Relaxed point defects in Hf2B2O7 (P-1)

Each is one defect in a periodic cell, named by the atoms that it adds and removes. Nearby atoms may have rearranged, and its site needn't be the most stable one. Unless it was free, the lattice is the bulk crystal's, which may come from another functional.

One interstitial H atom (B8HHf8O28, net moment 1 μB), relaxed in r2SCAN with the lattice free:
45
Lattice="5.9168 0.1819 0.1248 5.9392 6.4016 0.3265 11.9267 12.3214 11.5947" pbc="T T T"
H 3.177 3.091 0.43
O 7.624 5.716 0.434
O 5.99 4.171 1.13
O 1.682 1.695 1.194
O 3.554 3.109 1.352
Hf 5.517 2.083 1.524
Hf 9.805 5.472 1.523
B 6.886 5.304 1.624
O 5.827 6.188 2.073
B 8.643 8.362 2.45
O 7.909 5.074 2.563
O 9.636 7.328 2.646
O 10.081 4.968 3.684
O 11.285 9.044 3.924
O 14.164 9.024 3.9
Hf 11.215 6.884 4.237
O 7.277 6.793 4.69
B 10.965 10.224 4.682
Hf 14.081 10.894 4.85
B 8.166 7.859 4.903
O 12.076 11.052 5.089
O 9.475 7.348 5.27
O 10.098 9.926 5.883
O 13.713 9.013 6.185
O 14.336 11.567 6.787
O 11.745 7.876 6.96
Hf 9.734 8.028 7.19
B 15.661 11.05 7.177
B 12.833 8.736 7.377
O 16.54 12.123 7.386
Hf 12.614 12.099 7.719
O 12.486 9.923 8.146
O 9.654 9.867 8.157
O 13.703 13.924 8.349
O 14.191 11.546 9.409
O 15.922 13.835 9.448
B 15.122 10.417 9.662
O 11.961 12.299 9.701
B 16.92 13.479 10.37
Hf 14.049 13.408 10.497
O 20.199 15.725 10.625
Hf 18.358 16.698 10.619
O 16.207 16.867 10.813
O 17.907 14.513 10.869
O 16.096 13.105 11.543
